Relaxed structures from a DFT study of interstitial C near the interface of SiO2 on 4H-SiC(1-100)

They can include metastable forms and reference structures, such as a clean host or a free molecule. Learned potentials proposed many of the starting structures, and made any amorphous part.

A periodic cell (C161H8O138Si224), relaxed in HSE06:
531
Lattice="12.3112 10.0772 0 -12.3112 10.0772 0 -0.1149 0.7693 25.09" pbc="T T T"
Si -4.684 5.169 0.196
Si 4.532 5.281 0.183
C -4.54 7.075 0.203
C 7.772 7.073 0.212
C -7.698 7.196 0.162
C 1.495 7.187 0.236
C 4.615 7.195 0.163
H -9.269 10.033 0.188
H 3.041 10.035 0.184
Si -4.679 15.245 0.207
Si 4.532 15.36 0.188
Si 1.484 5.297 0.322
Si 1.485 15.373 0.334
C 1.496 17.263 0.257
Si -1.56 5.146 0.366
C -1.562 7.038 0.372
Si -1.556 15.226 0.377
C -1.562 17.117 0.389
Si 3.031 2.789 1.135
C -3.157 4.545 1.141
Si -9.247 7.766 1.141
Si -6.14 7.775 1.06
Si 3.062 7.767 1.132
Si 6.172 7.774 1.064
Si 3.032 12.867 1.138
C -3.153 14.622 1.15
C -6.233 14.658 1.065
C 6.079 14.659 1.064
Si -3.121 2.7 1.242
Si -0.011 2.651 1.171
C -0.007 4.538 1.182
C 3.039 4.683 1.193
Si -3.092 7.761 1.204
Si -0.025 7.763 1.186
Si 9.22 7.761 1.216
C -9.262 9.634 1.212
C -0.071 9.642 1.206
C 3.049 9.635 1.206
C -6.139 9.659 1.175
C -3.115 9.657 1.196
C 6.174 9.658 1.174
C 9.198 9.657 1.199
Si -0.012 12.729 1.173
Si -6.211 12.772 1.152
Si -3.122 12.777 1.244
Si 6.101 12.773 1.151
C -0.004 14.616 1.194
C 3.04 14.76 1.2
Si -0.024 17.84 1.202
C -0.07 19.718 1.212
C 1.534 2.091 2.041
Si -7.713 10.285 2.034
Si 4.598 10.285 2.031
C -7.756 12.184 2.015
C 1.533 12.169 2.042
C 4.556 12.184 2.014
C -1.563 2.085 2.084
Si -10.806 10.276 2.055
Si -4.642 10.272 2.102
Si -1.584 10.267 2.107
Si 1.504 10.276 2.05
Si 7.67 10.272 2.102
Si 10.729 10.268 2.11
C -4.675 12.168 2.08
C -1.564 12.162 2.085
C 7.637 12.168 2.079
Si -6.199 5.224 2.882
Si -3.13 5.218 2.923
Si -0.028 5.207 2.95
Si 6.112 5.223 2.882
C -6.16 7.123 2.859
C -0.024 7.107 2.945
C 3.055 7.146 2.922
C 6.152 7.123 2.862
Si -3.128 15.295 2.93
C 3.058 17.222 2.929
Si 3.047 5.258 2.953
C -3.102 7.114 2.954
Si -0.025 15.284 2.963
Si 3.048 15.336 2.96
C -3.101 17.191 2.964
C -0.022 17.184 2.959
Si -1.567 2.711 3.841
Si 1.515 2.713 3.821
C -4.666 4.602 3.807
C -1.583 4.598 3.82
C 1.509 4.603 3.838
C 4.587 4.608 3.81
Si -4.646 7.743 3.816
Si -1.563 7.739 3.839
Si 7.665 7.743 3.82
Si -7.704 7.76 3.79
Si 1.513 7.755 3.825
Si 4.605 7.76 3.786
C -10.807 9.642 3.832
C -7.713 9.648 3.814
C 1.501 9.643 3.827
C 4.597 9.648 3.81
Si -7.739 12.794 3.805
Si -4.659 12.791 3.838
Si -1.568 12.788 3.844
Si 1.515 12.791 3.823
Si 4.573 12.795 3.804
Si 7.654 12.791 3.835
C -4.666 14.678 3.809
C -1.581 14.675 3.827
C 4.588 14.686 3.813
Si -1.561 17.816 3.848
Si 1.517 17.831 3.834
C -4.641 9.631 3.856
C -1.575 9.627 3.862
C 7.67 9.631 3.856
C 10.739 9.628 3.865
C 1.514 14.681 3.853
Si -0.028 0.192 4.729
C -0.027 2.089 4.715
Si -9.26 10.269 4.706
Si -6.185 10.273 4.715
Si -3.107 10.267 4.74
Si -0.031 10.27 4.726
Si 3.048 10.271 4.7
Si 6.125 10.273 4.711
Si 9.205 10.267 4.739
C -9.265 12.164 4.705
C -6.199 12.166 4.698
C -3.111 12.164 4.724
C -0.029 12.167 4.715
C 3.045 12.167 4.702
C 6.113 12.166 4.694
C 9.202 12.164 4.72
Si -4.655 5.236 5.587
Si -1.579 5.234 5.596
Si 1.495 5.236 5.604
Si 4.584 5.237 5.583
C -7.714 7.134 5.578
C -4.647 7.127 5.591
C -1.571 7.124 5.61
C 1.505 7.13 5.605
C 4.594 7.134 5.574
C 7.664 7.127 5.596
Si -4.654 15.312 5.589
Si -1.575 15.311 5.603
Si 1.505 15.313 5.624
Si 4.587 15.315 5.588
C -1.567 17.201 5.62
C 1.511 17.207 5.617
Si -3.104 2.715 6.492
Si -0.037 2.716 6.486
Si 3.038 2.714 6.473
C -3.112 4.605 6.48
C -0.049 4.606 6.495
C 3.035 4.605 6.47
Si -9.253 7.752 6.488
Si -6.18 7.756 6.476
Si -3.109 7.754 6.49
Si -0.038 7.752 6.499
Si 3.051 7.755 6.477
Si 6.128 7.756 6.475
C -9.264 9.641 6.486
C -6.181 9.643 6.487
C -3.102 9.642 6.509
C -0.036 9.64 6.499
C 3.043 9.644 6.476
C 6.128 9.643 6.481
C 9.211 9.641 6.507
Si -6.191 12.791 6.464
Si -3.106 12.792 6.496
Si -0.038 12.794 6.485
Si 3.039 12.794 6.471
Si 6.122 12.793 6.459
C -6.191 14.679 6.466
C -3.109 14.682 6.484
C -0.046 14.683 6.503
C 3.05 14.685 6.499
C 6.118 14.681 6.466
Si -3.108 17.83 6.495
Si -0.032 17.829 6.508
C -0.031 19.717 6.502
Si 4.585 10.276 7.348
C -7.726 12.164 7.335
C 4.584 12.17 7.323
C -1.564 2.098 7.395
C 1.495 2.09 7.362
Si -10.805 10.273 7.378
Si -7.722 10.27 7.36
Si -4.643 10.275 7.378
Si -1.565 10.277 7.399
Si 1.501 10.274 7.371
Si 7.668 10.274 7.37
Si 10.749 10.275 7.396
C -4.654 12.169 7.359
C -1.565 12.175 7.396
C 1.493 12.168 7.354
C 7.661 12.169 7.351
Si 3.02 5.237 8.239
C -6.172 7.131 8.245
C 6.133 7.13 8.247
Si -6.197 15.317 8.23
Si 6.117 15.317 8.232
Si -3.111 5.242 8.257
Si -0.063 5.237 8.277
C -3.111 7.135 8.265
C -0.052 7.13 8.281
C 3.047 7.133 8.261
Si -3.103 15.316 8.26
Si -0.054 15.314 8.285
Si 3.05 15.314 8.284
C -3.11 17.208 8.272
C -0.042 17.206 8.292
C 3.059 17.208 8.276
Si 1.481 2.711 9.131
C -4.662 4.614 9.094
C 1.475 4.601 9.145
C 4.56 4.609 9.09
Si -7.691 7.749 9.146
Si 1.496 7.756 9.144
Si 4.606 7.758 9.136
C -7.714 9.632 9.129
C 1.494 9.642 9.148
C 4.591 9.638 9.11
C 7.675 9.644 9.14
Si -7.729 12.796 9.086
Si -4.653 12.796 9.126
Si 1.482 12.787 9.121
Si 4.587 12.801 9.073
Si 7.659 12.803 9.115
C -4.647 14.685 9.104
C 1.484 14.677 9.15
Si -1.565 2.725 9.182
C -1.597 4.618 9.203
Si -4.643 7.764 9.152
Si -1.593 7.762 9.178
Si 7.663 7.758 9.154
C -10.811 9.641 9.157
C -4.635 9.647 9.152
C 10.752 9.645 9.172
C -1.562 9.65 9.179
Si -1.562 12.799 9.182
C -1.589 14.691 9.213
C 4.603 14.69 9.167
Si -1.587 17.832 9.184
Si 1.509 17.832 9.157
C -9.264 12.141 9.929
C 3.046 12.14 9.901
C 6.105 12.169 9.944
Si -9.253 10.243 10.011
Si 3.054 10.244 9.995
Si -6.182 10.283 10.003
Si 6.125 10.29 9.98
Si 9.212 10.283 10.039
C -6.203 12.157 9.979
C -3.12 12.164 10.009
C 9.189 12.168 10.012
C -0.022 2.105 10.105
Si -3.1 10.287 10.054
Si -0.026 10.281 10.082
C -0.018 12.184 10.102
Si -0.028 20.354 10.081
Si -4.674 5.258 10.84
Si 4.535 5.265 10.845
Si 1.454 5.249 10.919
C -7.64 7.142 10.934
C 1.49 7.14 10.916
C 4.636 7.149 10.921
C 7.661 7.142 10.946
C -4.641 7.163 10.939
Si -4.653 15.323 10.854
Si 1.478 15.322 10.918
C 1.513 17.212 10.935
Si -1.616 5.275 11.005
C -1.625 7.174 10.982
Si -1.594 15.327 11.024
Si 4.647 15.318 10.979
C -1.612 17.223 10.987
Si -9.289 12.798 11.632
Si 3.028 12.786 11.6
C -6.24 14.628 11.586
C 3.011 4.609 11.743
C 6.138 9.717 11.743
Si -6.247 12.755 11.741
Si 6.062 12.772 11.696
C 3.031 14.677 11.736
C -3.205 4.582 11.772
Si 3.075 7.718 11.762
Si -0.053 7.773 11.798
Si 6.16 7.85 11.836
Si -6.133 7.853 11.843
C -9.235 9.582 11.787
C 3.071 9.589 11.768
C -6.161 9.748 11.789
C 9.218 9.7 11.825
Si -3.107 12.75 11.775
Si 9.201 12.78 11.779
C -3.179 14.619 11.829
C 6.201 14.644 11.847
Si -0.045 17.834 11.808
Si 3.11 17.787 11.772
Si -0.03 2.758 11.919
C -0.079 4.657 11.91
Si -3.153 7.857 11.875
C -0.019 9.636 11.878
C -3.102 9.745 11.862
Si -0.013 12.829 11.918
C -0.047 14.725 11.93
Si -3.145 17.901 11.866
C -0.03 19.697 11.872
Si 4.586 10.301 12.628
C -7.82 12.207 12.64
C 4.509 12.188 12.569
C 7.597 12.219 12.615
C 1.589 2.034 12.653
C -1.591 2.093 12.703
Si -10.754 10.207 12.672
Si 1.577 10.213 12.685
Si -7.734 10.309 12.663
Si -4.658 10.442 12.73
Si 7.657 10.357 12.662
C 1.612 12.125 12.655
C -1.579 12.168 12.704
Si -1.536 10.299 12.802
Si 10.757 10.298 12.778
C -4.689 12.33 12.752
C -6.113 14.896 13
O -3.623 4.963 13.125
O 3.168 6.967 13.216
O 3.286 17.012 13.221
O -0.142 7.111 13.293
O -3.369 14.761 13.287
O -0.1 17.168 13.306
Si 2.989 15.423 13.439
Si 2.974 5.357 13.466
O -5.927 7.546 13.468
O -3.346 7.597 13.504
O 6.408 7.703 13.472
Si 7.152 14.537 13.505
O -3.341 17.612 13.491
Si 0.03 5.518 13.596
O 5.469 5.56 13.623
Si 0.078 15.578 13.622
H -1.658 2.478 13.729
H -1.639 12.574 13.721
Si -4.729 13.946 13.811
O 2.119 12.612 13.93
O 7.315 12.926 13.857
O 2.046 2.413 13.98
H 4.627 9.85 14.031
O 1.507 5.268 14.141
H -7.698 9.836 14.061
Si 3.759 12.867 14.105
O 1.773 9.62 14.183
O -10.576 9.662 14.191
O -4.695 9.764 14.214
O 7.715 9.794 14.196
Si -8.652 12.811 14.202
O 1.567 15.341 14.182
Si -4.651 8.133 14.338
Si 7.707 8.166 14.342
O 10.837 9.835 14.348
O 3.993 14.488 14.318
O -1.436 9.837 14.377
O 3.737 4.328 14.48
O -5.68 5.123 14.846
O -0.953 5.087 14.805
O -0.889 15.139 14.836
O -5.15 14.238 15.337
O 4.21 12.143 15.445
O -8.103 12.135 15.543
Si 1.848 8.884 15.623
Si 1.763 19.033 15.641
O 2.857 7.599 15.742
O 2.784 17.768 15.755
O -4.641 7.837 15.925
O 7.702 7.824 15.923
O 0.302 8.481 15.948
Si -1.062 9.371 15.893
O 0.235 18.575 15.932
Si -1.103 19.494 15.872
O 5.196 6.169 16.321
Si -0.968 4.667 16.366
Si -0.942 14.7 16.389
Si 6.115 15.202 16.373
O -1.28 3.082 16.452
O -1.245 13.109 16.456
Si -6.076 14.97 16.505
O 5.067 16.435 16.473
O -2.309 8.634 16.587
O -2.332 18.776 16.592
O 2.43 9.994 16.66
O -10.037 10.055 16.726
Si 4.127 7.323 16.751
Si -8.339 7.465 16.85
O -0.75 10.631 16.837
O 11.555 10.69 16.78
Si 4.261 12.822 16.909
O 5.527 13.804 16.934
O 4.755 8.838 16.989
Si -8.131 12.841 17.007
O 2.961 3.807 17.149
O 0.462 4.909 17.127
O -2.17 5.424 17.115
O -7.713 8.963 17.125
O -2.185 15.442 17.094
O -4.876 5.257 17.242
Si -3.766 8.342 17.23
Si 8.55 8.345 17.246
O -6.819 13.727 17.216
O 3.012 13.813 17.176
O 0.488 14.927 17.156
Si -0.611 2.022 17.473
Si -0.582 12.056 17.494
O -4.937 15.421 17.509
Si 3.746 9.992 17.612
O 0.93 2.413 17.745
Si -8.766 10.074 17.737
O 4.338 11.491 17.839
O 0.966 12.43 17.751
Si 1.529 3.912 17.857
Si 1.569 13.928 17.873
Si -3.511 5.515 18.011
O -4.486 9.634 17.955
O 7.796 9.613 17.975
O -8.188 11.56 17.99
Si -3.461 15.604 18.08
O 3.445 6.922 18.176
O 3.248 17.104 18.236
O -3.625 7.127 18.328
O -3.509 17.228 18.346
O -1.289 2.115 18.928
O -1.258 12.197 18.947
O 3.312 9.449 19.074
O -3.45 4.351 19.155
O -9.201 9.511 19.191
O -3.34 14.434 19.215
O 1.792 4.336 19.39
O 1.812 14.375 19.402
Si 3.411 7.882 19.486
Si -4.273 10.192 19.499
Si 8.018 10.183 19.512
Si -8.989 7.947 19.569
O -2.706 9.774 19.637
O 9.589 9.776 19.649
O 7.881 11.844 19.795
O -4.397 11.853 19.791
O -7.494 7.759 20.144
O 4.843 7.671 20.187
O 2.097 7.542 20.346
O -0.593 8.143 20.33
Si -3.72 13.305 20.349
Si 8.545 13.313 20.322
O -0.6 18.227 20.37
Si -1.039 2.151 20.529
O -5.295 9.302 20.453
O 7.006 9.289 20.47
Si -1.012 12.207 20.549
O 2.097 17.606 20.505
Si -1.616 9.349 20.745
Si -1.63 19.439 20.76
Si 1.197 4.33 20.888
Si 1.204 14.397 20.897
O 0.185 3.078 21.015
Si 0.65 7.335 21.031
O -0.748 10.688 21.049
O 0.209 13.133 21.041
O -2.414 2.783 21.093
O 0.397 5.734 21.082
Si 6.125 8.036 21.087
Si -6.205 8.064 21.063
O 11.533 10.714 21.052
O -2.387 12.819 21.131
O 0.375 15.787 21.083
Si 0.613 17.393 21.096
O -5.383 6.674 21.257
O 6.973 6.665 21.278
O 7.776 14.25 21.443
O -4.498 14.238 21.466
O -2.606 8.946 21.947
O 2.426 4.132 21.961
O 9.694 8.954 21.963
O 2.434 14.219 21.968
Si -4.518 5.639 22.172
Si -4.484 15.704 22.193
O -3.078 6.412 22.363
O -3.048 16.485 22.391
O 0.691 7.92 22.524
O 5.501 8.344 22.539
O -6.829 8.362 22.519
O 0.632 17.964 22.594
Si -2.925 7.875 23.077
O -9.376 8.977 23.137
O 2.953 8.995 23.135
Si -2.923 17.957 23.093
Si 2.741 4.507 23.504
Si 2.743 14.589 23.512
Si 1.421 8.802 23.641
Si -7.835 8.937 23.621
Si 4.49 8.937 23.624
O -5.002 5.467 23.724
O -11.549 10.299 23.704
O 0.763 10.304 23.698
O -4.984 15.533 23.738
Si 1.407 18.868 23.663
O 4.09 5.419 23.766
O -7.338 10.497 23.756
O 4.986 10.497 23.75
O 4.091 15.5 23.771
O 1.46 5.422 23.918
O -4.294 8.236 23.92
O 8.014 8.232 23.929
O -1.817 10.947 23.914
O 10.497 10.948 23.915
O -4.661 10.982 23.882
O 7.656 10.98 23.883
O 1.46 15.5 23.928
H -1.628 5.496 24.047
O -1.648 8.1 24.055
H -1.615 15.577 24.059
O -1.654 18.196 24.076
Si -0.326 1.037 24.585
O 2.859 3.266 24.581
Si -0.328 11.116 24.581
Si -6.136 11.199 24.573
Si 6.182 11.2 24.573
Si -3.239 11.289 24.622
Si 9.076 11.288 24.624
O 2.861 13.344 24.585
O -0.089 2.653 24.785
O -0.093 12.733 24.786
O -6.35 12.806 24.765
O 5.966 12.806 24.764
O -3.227 12.908 24.834
O 9.086 12.907 24.833
